Relaxed structures: amorphous Al82Ba18 oxide

A learned potential made each cell by melting and quenching, and DFT then relaxed it at 0 K.

A cell of the glass, with its volume free (Al34Ba7O58), relaxed in r2SCAN+rVV10:
99
Lattice="10.7403 0 0 0 10.7403 0 0 0 10.7403" pbc="T T T"
O 4.368 2.869 0.156
O 1.197 4.045 0.158
Al 0.348 10.094 0.209
O 1.146 0.998 0.352
O 8.896 4.857 0.612
Al 5.116 10.081 0.612
O 0.018 7.226 0.656
O 7.993 7.382 0.787
Al 6.391 6.711 1.022
Ba 2.672 7.526 0.958
Al 8.145 9.182 1.09
Al 7.674 3.796 1.185
O 6.203 4.832 1.221
O 8.08 0.335 1.3
Al 9.402 6.367 1.305
O 3.638 4.973 1.597
O 6.335 9.117 1.585
O 4.069 0.401 1.654
Al 4.06 2.162 1.703
Al 1.993 4.172 1.69
O 0.827 9.946 1.94
O 2.373 2.505 2.158
Al 1.283 1.008 2.274
O 5.745 6.71 2.65
O 9.127 9.194 2.647
Al 5.101 4.884 2.729
Al 8.979 0.214 2.803
O 10.327 1.46 2.816
O 5.184 2.925 2.823
O 7.844 3.207 2.817
O 3.959 8.826 2.79
O 9.434 6.387 3.041
O 1.196 4.774 3.088
Al 5.596 8.384 3.11
Al 0.159 8.867 3.19
O 1.248 7.529 3.403
Al 3.836 10.468 3.387
Al 9.159 2.508 3.724
Al 0.278 6.109 3.69
O 2.256 0.59 3.789
Al 6.43 1.885 3.765
O 5.379 0.427 3.998
O 8.09 1.061 4.032
O 4.812 5.112 4.438
O 6.035 8.632 4.79
O 10.552 9.48 4.766
O 9.766 3.24 5.129
Ba 2.474 3.646 5.172
O 3.64 9.801 5.209
O 6.347 2.789 5.28
Ba 8.393 7.94 5.327
O 10.564 5.931 5.387
Al 6.036 4.509 5.543
Al 2.543 0.365 5.551
Ba 3.341 7.308 5.702
Al 5.363 10.032 5.713
Al 9.3 4.751 5.847
O 7.601 5.274 5.824
O 3.628 1.584 6.174
O 6.373 0.458 6.535
Al 0.265 9.372 6.468
Al 5.309 2.065 6.584
O 1.296 0.064 6.704
O 4.901 4.015 6.827
O 0.963 7.823 6.859
O 2.038 5.105 7.105
Al 0.523 6.098 7.183
O 9.478 9.756 7.245
Ba 9.747 1.662 7.341
O 9.873 4.835 7.484
O 4.867 9.541 7.629
O 5 6.736 7.789
Al 4.635 5.07 8.196
O 5.361 1.739 8.296
Al 6.223 10.726 8.363
O 1.34 2.812 8.685
O 9.397 7.689 8.786
Al 8.658 9.325 8.778
Ba 2.94 0.353 8.864
O 7.948 0.398 8.857
Al 1.754 4.572 8.944
Ba 7.989 5.631 8.938
Al 5.218 8.148 8.914
O 6.904 8.858 8.934
O 0.843 6.118 9.018
O 5.77 4.23 9.329
O 3.386 4.994 9.459
Al 0.159 7.581 9.662
O 1.172 9.074 9.812
Al 5.723 2.405 9.859
O 9.731 1.97 10.01
O 5.786 0.487 10.23
O 4.267 9.038 10.228
Al 0.594 2.511 10.254
Al 8.27 1.133 10.448
O 5.28 6.651 10.445
O 9.378 9.692 10.516
O 7.267 2.584 10.729
Al 4.668 4.761 10.721

A cell of the glass, with its volume free (Al34Ba8O59), relaxed in r2SCAN+rVV10:
101
Lattice="10.8039 0 0 0 10.8039 0 0 0 10.8039" pbc="T T T"
O 1.224 0.378 0.084
Al 2.833 6.285 0.115
Al 7.524 5.62 0.184
O 4.634 9.623 0.197
O 7.207 9.864 0.23
Al 7.665 2.292 0.277
O 8.731 6.865 0.458
O 4.945 3.7 0.63
Al 8.811 10.231 0.691
O 9.119 1.202 0.774
Al 0.074 1.324 1.09
O 0.577 8.494 1.134
O 3.63 1.413 1.34
O 0.751 2.902 1.282
O 6.463 5.745 1.634
Al 9.772 7.631 1.643
O 3.558 6.081 1.673
Al 4.899 4.946 1.859
Al 5.149 2.335 2.044
O 6.962 2.347 1.951
Ba 6.076 8.294 1.991
O 8.951 9.159 2.053
O 0.204 0.353 2.556
Al 0.955 9.526 2.558
O 10.224 6.404 2.821
O 2.686 9.754 2.784
Al 3.338 0.577 2.892
Ba 8.297 4.414 3.039
O 4.571 3.737 3.086
Ba 1.732 4.569 3.232
O 5.008 0.943 3.374
O 10.573 2.939 3.861
Al 0.487 1.365 4.015
O 2.232 1.465 3.958
O 0.337 8.774 4.033
Ba 7.609 0.51 4.187
Al 10.151 7.03 4.482
O 8.562 7.835 4.58
O 5.667 7.087 4.701
Ba 3.171 8.331 4.932
O 8.378 2.839 5.077
O 10.344 0.47 5.233
O 3.29 5.457 5.343
O 9.462 5.291 5.42
O 0.845 6.677 5.352
Al 10.076 3.551 5.456
O 5.979 4.3 5.524
Al 7.11 7.8 5.52
Al 0.076 9.646 5.534
Ba 3.943 2.496 5.595
Al 5 5.711 5.587
O 1.133 3.89 5.884
O 6.516 9.383 6.039
Al 7.145 3.236 6.192
Al 1.803 5.612 6.357
O 1.623 9.768 6.424
O 3.996 0.021 6.635
O 6.474 1.768 6.788
O 7.529 6.814 6.913
O 10.2 8.816 6.948
Al 8.749 5.613 6.98
O 9.904 3.141 7.203
Al 5.381 9.959 7.244
O 4.936 6.047 7.355
O 2.367 7.192 7.353
Al 2.51 0.152 7.615
O 1.617 1.672 7.568
Al 0.857 3.275 7.632
O 7.656 4.284 7.591
Al 1.046 8.416 7.651
Ba 9.866 0.621 7.984
O 1.379 4.976 8.047
Al 6.145 5.101 8.222
O 4.539 8.657 8.252
Al 3.802 6.961 8.426
Al 6.416 1.798 8.577
O 5.391 3.452 8.603
O 9.563 5.508 8.58
O 6.281 10.71 8.575
O 1.742 9.651 8.848
Al 9.059 3.68 8.925
Ba 8.118 8.213 8.942
O 8.114 2.139 9.141
Al 0.38 5.934 9.176
O 0.323 7.669 9.195
O 3.547 0.379 9.263
O 10.783 3.213 9.419
O 3.775 5.492 9.617
O 6.633 6.051 9.579
Al 3.564 9.362 9.639
Al 4.227 3.803 9.878
O 2.681 2.932 10.04
O 2.955 7.754 10.04
O 9.819 9.84 10.114
Al 0.641 9.207 10.265
Al 5.856 10.653 10.321
O 6.09 1.577 10.419
Al 2.786 1.219 10.619
Al 1.155 3.653 10.608
O 8.264 4.014 10.732
O 1.227 5.44 10.724

A cell of the glass, with its volume free (Al34Ba7O58), relaxed in r2SCAN+rVV10:
99
Lattice="10.9376 0 0 0 10.9376 0 0 0 10.9376" pbc="T T T"
Al 9.858 9.126 0.013
O 4.753 10.686 0.346
Al 10.823 6.741 0.444
Al 8.127 6.766 0.452
Al 1.427 9.261 0.722
O 10.873 10.28 0.853
Al 3.466 2.789 1.097
O 7.646 2.798 1.184
Al 9.102 4.056 1.166
O 9.379 7.806 1.173
O 1.71 3.147 1.308
O 7.685 5.248 1.275
O 4.937 3.728 1.352
Ba 7.151 10.127 1.369
O 10.475 5.264 1.479
O 3.914 6.532 1.535
Al 2.236 6.315 1.591
O 1.119 7.659 1.645
Al 3.945 10.806 1.898
Al 6.495 4.052 2.043
O 2.438 9.972 1.958
O 3.548 1.519 2.293
Al 0.633 4.08 2.284
O 10.044 3.132 2.489
O 6.1 7.973 2.877
O 8.767 0.688 2.984
Ba 0.892 0.838 3.007
O 1.732 5.317 3.04
Al 4.82 6.742 2.998
O 5.071 10.444 3.216
O 5.723 5.266 3.383
Al 8.792 2.362 3.488
O 7.349 3.444 3.598
O 8.566 8.978 3.564
Ba 10.667 7.517 3.87
Al 7.436 7.771 3.994
O 8.201 6.25 4.233
O 3.944 7.688 4.233
Al 5.068 9.046 4.261
Al 8.875 10.493 4.307
Ba 5.01 1.92 4.462
Al 7.064 4.966 4.515
O 1.413 3.158 4.644
Al 1.941 4.84 4.811
O 9.261 2.21 5.141
O 10.369 10.243 5.208
O 6.482 8.395 5.353
O 7.522 10.924 5.393
O 0.812 5.904 5.622
O 3.452 4.884 5.702
O 3.042 1.145 5.792
O 4.811 10.053 6.01
Al 8.169 1.466 6.222
Al 1.71 2.246 6.153
O 6.748 4.924 6.233
Al 6.552 9.828 6.39
O 6.699 2.215 6.603
Al 10.552 10.862 6.848
O 9.307 6.676 6.937
Ba 3.953 7.477 6.883
Al 3.461 10.837 6.94
O 0.68 1.211 7.033
Al 0.008 6.249 7.109
Al 7.735 6.052 7.242
Al 3.409 4.301 7.345
O 2.328 9.609 7.441
O 9.046 0.694 7.488
O 2.131 3.204 7.545
Al 6.629 3.576 7.643
O 4.863 3.568 7.966
O 7.174 9.754 7.995
O 6.593 6.987 8.111
O 1.144 7.275 8.081
O 8.025 4.557 8.294
O 10.577 9.908 8.362
O 4.171 0.539 8.518
O 0.122 4.98 8.468
O 3.158 5.566 8.541
Al 1.169 8.996 8.723
Al 8.647 10.498 8.81
Al 4.761 2.148 9.13
Al 1.57 5.875 9.139
Al 9.477 4.76 9.242
Al 6.688 8.379 9.202
O 4.927 8.762 9.168
O 6.507 2.574 9.406
Ba 0.998 1.899 9.536
Al 4.038 10.101 9.791
O 8.439 9.11 9.947
O 2.298 9.678 10.085
O 8.481 0.679 10.178
O 3.533 2.508 10.301
Ba 5.061 5.612 10.306
O 9.389 6.158 10.259
O 0.307 8.22 10.307
Al 7.905 2.26 10.444
O 9.384 3.408 10.387
O 6.7 7.508 10.81
O 1.549 5.88 10.877

A cell of the glass, with its volume free (Al34Ba8O59), relaxed in r2SCAN+rVV10:
101
Lattice="11.026 0 0 0 11.026 0 0 0 11.026" pbc="T T T"
Al 3.62 0.474 0.196
Al 6.222 9.938 0.242
O 7.951 10.267 0.245
Al 3.696 3.916 0.434
Al 1.212 1.846 0.549
O 2.968 2.143 0.502
O 10.831 9.432 0.578
O 5.25 0.324 0.78
O 8.254 3.986 0.805
O 0.136 3.198 0.883
O 2.619 10.268 0.97
O 6.459 5.991 1.338
Al 1.398 6.365 1.283
O 5.702 8.636 1.293
Al 9.146 9.516 1.294
O 2.577 4.966 1.603
Al 1.011 10.164 1.696
O 8.576 7.945 1.776
O 4.777 3.542 1.851
Al 6.908 7.591 1.982
O 0.964 0.92 2.103
O 2.503 7.378 2.237
O 7.66 1.612 2.319
O 0.098 5.67 2.25
Al 5.691 4.845 2.416
Al 8.254 3.214 2.451
Al 0.276 3.954 2.485
O 9.482 10.447 2.836
Al 2.979 5.916 3.099
Ba 5.094 1.478 3.195
O 9.792 3.423 3.297
O 7.043 4.194 3.344
Ba 3.755 9.299 3.298
O 0.89 9.425 3.258
O 4.69 5.867 3.377
O 1.527 3.206 3.489
Al 8.193 0.458 3.557
Al 1.407 1.443 3.788
O 6.722 7.487 3.784
O 6.867 10.366 3.962
Ba 9.409 6.157 4.156
Al 10.431 9.602 4.194
O 2.877 0.847 4.58
O 2.229 5.716 4.632
Al 5.465 6.641 4.759
O 9.088 8.6 4.766
Al 7.358 8.889 4.773
O 8.742 1.331 4.932
Al 1.745 4.119 5.048
O 0.254 1.507 5.122
Al 6.782 3.945 5.11
Al 9.824 2.719 5.229
O 4.311 7.796 5.312
O 5.999 2.433 5.352
O 8.443 4.002 5.587
O 0.068 4.258 5.567
O 6.004 5.347 5.737
O 0.13 9.805 5.778
O 2.73 3.214 6.116
Al 3.028 1.501 6.297
O 6.71 8.514 6.363
Al 0.228 0.331 6.484
Ba 1.896 7.928 6.691
Al 5.027 8.312 6.892
Al 6.145 1.836 6.988
O 9.888 2.797 7.185
O 4.157 9.772 7.198
O 1.816 0.621 7.271
O 4.444 1.468 7.339
Al 8.457 3.852 7.371
Al 0.01 4.419 7.351
O 6.912 3.22 7.826
O 9.44 5.28 7.753
Ba 4.373 4.586 7.896
O 1.115 5.764 7.882
O 10.363 0.396 7.981
O 6.594 0.486 7.998
O 4.391 7.117 7.995
Ba 8.385 9.666 8.137
Al 4.892 10.846 8.354
O 0.679 3.447 8.736
Al 10.635 1.97 8.767
Al 1.791 11.025 8.956
O 1.432 9.318 9.132
Al 9.373 6.223 9.268
O 9.93 7.865 9.297
O 3.486 0.229 9.5
Al 1.208 5.059 9.516
O 5.668 9.719 9.623
O 9.346 2.52 9.834
O 7.758 5.914 9.762
O 0.825 1.076 10.045
O 2.803 4.69 10.103
Al 0.315 8.431 10.149
O 10.505 5.23 10.249
Ba 3.836 7.852 10.302
Ba 6.993 1.818 10.368
O 5.425 4.189 10.513
O 1.262 7.014 10.7
Al 9.803 3.781 10.907
Al 6.898 5.059 10.931

A cell of the glass, with its volume free (Al34Ba7O58), relaxed in r2SCAN+rVV10:
99
Lattice="10.9027 0 0 0 10.9027 0 0 0 10.9027" pbc="T T T"
Ba 7.802 9.051 0.687
O 9.658 7.081 0.76
O 0.816 9.156 1.014
Al 2.882 6.997 1.322
O 6.669 1.347 1.492
O 5.082 3.655 1.518
O 6.396 7.121 1.465
Al 4.249 10.133 1.496
Al 0.727 4.889 1.559
O 2.194 3.93 1.732
O 2.848 0.283 1.755
Ba 9.236 2.283 1.779
Al 10.822 7.811 1.763
O 3.645 8.49 1.805
O 1.231 6.608 1.928
Al 1.412 10.328 2.213
Al 3.773 4.386 2.373
O 10.879 0.425 2.473
Al 6.07 2.669 2.528
O 3.951 6.131 2.458
Al 5.171 7.653 2.565
O 5.601 9.789 2.574
O 10.52 4.419 2.915
O 8.31 0.002 2.984
O 10.032 8.528 3.126
Al 6.577 0.168 3.258
Ba 8.002 6.152 3.494
Al 9.841 10.243 3.485
O 7.396 3.304 3.551
Ba 1.504 2.224 3.739
O 5.502 1.545 3.776
O 1.567 9.932 3.902
O 4.053 3.756 4.021
O 5.985 7.613 4.11
O 1.636 4.924 4.621
Al 10.829 4.619 4.744
Ba 1.532 7.528 4.962
O 6.743 10.381 5.001
O 3.207 1.112 5.095
Al 4.443 2.303 5.142
Al 5.601 8.992 5.088
O 3.886 9.156 5.121
Al 2.733 10.393 5.135
O 9.796 10.515 5.247
Al 3.236 4.79 5.257
Al 7.276 3.13 5.352
O 10.088 6.035 5.42
O 10.658 3.102 5.639
O 7.398 4.816 5.766
O 3.721 6.33 5.788
Al 8.151 0.061 5.891
O 8.335 1.841 6.115
O 5.807 2.516 6.268
O 3.338 3.443 6.347
O 1.709 10.109 6.59
O 5.768 8.412 6.741
Al 10.827 10.047 6.659
O 10.618 8.345 6.868
Al 9.913 2.269 6.998
Al 9.834 6.791 7.003
Al 4.481 7.204 7.071
Al 7.003 5.52 7.304
O 8.073 7.033 7.356
O 8.097 10.064 7.431
O 10.236 0.575 7.661
Al 7.177 8.536 7.769
Al 2.883 3.702 8
O 5.501 6.108 7.952
O 3.09 7.904 8.033
Al 2.699 9.678 8.041
Al 5.751 2.691 8.063
O 4.11 10.644 8.133
O 7.027 3.935 8.234
O 10.436 5.772 8.311
O 2.079 5.229 8.395
O 9.753 3.259 8.481
O 1.46 2.848 8.602
O 4.314 3.249 8.877
Al 0.433 4.278 8.879
Al 9.088 10.692 8.862
O 6.151 1.275 9.105
Al 2.294 6.757 9.205
Al 5.425 10.473 9.229
O 6.529 9.097 9.278
Al 8.383 3.967 9.374
O 1.708 10.053 9.411
O 9.793 9.312 9.618
O 8.409 5.632 9.845
O 0.761 7.343 9.867
Al 10.059 6.271 10.118
Al 0.514 9.057 10.131
O 8.439 0.574 10.265
Ba 2.865 1.472 10.295
Ba 5.751 5.468 10.542
Al 7.04 1.536 10.649
O 3.267 6.542 10.622
O 7.692 3.15 10.741
O 0.123 4.737 10.728
O 4.874 10.604 10.869

A cell of the glass, with its volume free (Al34Ba8O59), relaxed in r2SCAN+rVV10:
101
Lattice="11.01 0 0 0 11.01 0 0 0 11.01" pbc="T T T"
O 0.683 4.855 0.04
Al 4.121 8.559 0.167
O 0.198 7.458 0.268
O 2.721 3.146 0.509
Al 0.91 9.011 0.589
Al 5.215 1.022 0.667
Al 6.658 3.937 0.652
O 6.791 5.709 0.701
O 9.479 1.127 0.881
Al 2.191 1.563 1.063
O 5.322 2.783 1.148
O 3.554 0.525 1.404
O 9.625 4.812 1.397
Al 10.885 6.12 1.387
O 4.874 8.998 1.684
Ba 8.99 9.498 1.719
Ba 3.224 5.273 1.889
O 0.606 9.588 2.209
O 1.195 1.614 2.444
O 7.298 3.461 2.411
O 5.691 0.793 2.562
O 9.876 7.25 2.608
O 1.061 6.006 2.74
Ba 9.767 2.75 2.946
Al 5.78 2.769 3.002
Al 4.025 0.049 3.059
Ba 7.776 5.986 3.087
Al 4.517 8.553 3.294
O 4.801 4.103 3.6
O 3.04 9.583 3.552
O 4.699 6.91 3.655
Al 1.296 9.592 3.767
O 8.248 10.911 3.772
Al 11.003 6.787 3.891
Al 6.578 0.341 4.084
Al 1.612 1.555 4.111
O 5.359 9.922 4.241
O 3.378 1.298 4.263
O 5.986 1.9 4.714
Al 4.902 5.468 4.657
O 0.847 0.037 4.787
O 0.736 2.843 4.804
O 0.781 8.204 4.772
O 10.127 5.712 4.924
O 7.927 8.261 4.983
Al 8.387 9.887 5.185
O 6.452 5.714 5.456
Al 4.477 1.706 5.708
O 3.711 5.634 5.892
O 6.956 10.695 5.977
Al 7.125 7.194 6.129
Al 5.387 9.828 6.087
Al 0.086 0.114 6.43
Al 0.424 3.407 6.392
O 9.391 10.605 6.445
O 5.525 8.097 6.545
Al 1.143 8.239 6.545
O 4.393 0.141 6.58
Al 9.913 5.829 6.645
O 4.248 3.049 6.761
Al 4.09 7.009 6.927
O 1.527 4.525 7.023
O 9.874 4.041 7.064
O 8.391 6.563 7.126
O 2.782 8.099 7.11
O 0.1 1.73 7.185
Al 3.216 4.357 7.329
O 0.078 7.039 7.255
O 0.77 9.798 7.296
Al 7.957 0.311 7.4
O 8.125 2.023 7.469
Ba 6.882 4.247 7.675
Al 9.734 2.452 8.172
O 4.032 5.803 8.264
O 7.433 10.13 8.517
Ba 9.588 8.525 8.806
Ba 2.966 10.724 8.805
O 2.713 3.618 9.1
O 6.434 6.577 9.096
Ba 1.633 6.524 9.344
O 9.376 1.006 9.356
O 10.542 3.304 9.553
Al 4.996 5.933 9.765
O 9.052 5.921 9.918
O 4.987 9.419 9.93
Al 6.666 9.762 10.027
O 4.477 1.399 10.083
O 5.307 4.23 10.125
Al 4.007 3.053 10.239
Al 1.283 3.37 10.228
Al 7.547 6.671 10.433
Al 10.62 0.68 10.612
O 1.168 1.487 10.589
O 7.981 3.237 10.624
O 10.861 10.001 10.599
Al 8.214 1.481 10.707
Al 9.677 4.46 10.661
O 7.664 8.445 10.738
O 4.005 6.808 10.887
O 2.473 9.05 10.879
O 6.843 0.349 11.004
